Computed properties of PbAtI (Cm)

This crystal was modelled from PbAt2 (P63mc; itself a constructed crystal) by replacing 50% of the At by I in an ordered pattern.

Method
r2SCAN+rVV10: meta-GGA DFT (our DFT code), gave the structure
HSE06: hybrid DFT (our DFT code), at the r2SCAN+rVV10 geometry

Computing times, on virtual CPUs of a shared AMD EPYC server
Method | k-points | One run
r2SCAN+rVV10 (our DFT code) | 5×5×5 | 2.9 min on 8 CPUs
r2SCAN+rVV10 (our DFT code, second run) | 5×5×5 | 74 s on 6 CPUs
HSE06 (our DFT code) | 3×3×3 | 2.4 min on 8 CPUs
DD-r2SCANH (our DFT code) | 3×3×3 | 1.7 min on 8 CPUs
One run is the wall time to compute the 12-atom cell from scratch, at fixed geometry with those k-points, plus any analysis of its bands, orbitals and charges, which differs between methods. One run of DD-r2SCANH (our DFT code) leaves out the run for its permittivity.

Spin-orbit coupling is left out of the properties listed below, though the crystal holds I and Pb. The formation energy's elemental references include the I2 molecule. Spin-orbit coupling splits the 6p bands of At by 2 eV or more, so the gaps, masses and densities of states of a method without it are rough.

Properties
Property | r2SCAN+rVV10 | HSE06
Band gap (eV) | 2.20 | 2.49
Formation energy (eV/atom) | −0.921 | n/a
Volume per atom (Å³) | 43.52 | n/a

In r2SCAN+rVV10 the gap is direct in this ordered cell; the valence edge is mainly At p and I p; the conduction edge is mainly Pb p. BEEF-vdW in the program VASP disagrees on the volume per atom, giving 49.74 Å³. Local-orbital LDA in the program CP2K disagrees on the volume per atom, giving 40.36 Å³.

Stability
At 0 K, r2SCAN+rVV10 finds no imaginary vibration at the zone centre.

Structure
data_PbAtI
_symmetry_space_group_name_H-M 'Cm'
_symmetry_Int_Tables_number 8
_cell_length_a 29.787
_cell_length_b 4.587
_cell_length_c 7.931
_cell_angle_alpha 90
_cell_angle_beta 105.44
_cell_angle_gamma 90
loop_
_atom_site_label
_atom_site_fract_x
_atom_site_fract_y
_atom_site_fract_z
Pb1 0.0001 0 0.3314
Pb2 0.5 0 0.8313
Pb3 0.7496 0 0.4182
Pb4 0.2504 0 0.919
At1 0.0689 0 0.0656
I1 0.5655 0 0.5643
At2 0.319 0 0.3229
I2 0.8154 0 0.816
At3 0.1808 0 0.5175
I3 0.6849 0 0.0183
I4 0.9344 0 0.5993
At4 0.4312 0 0.0962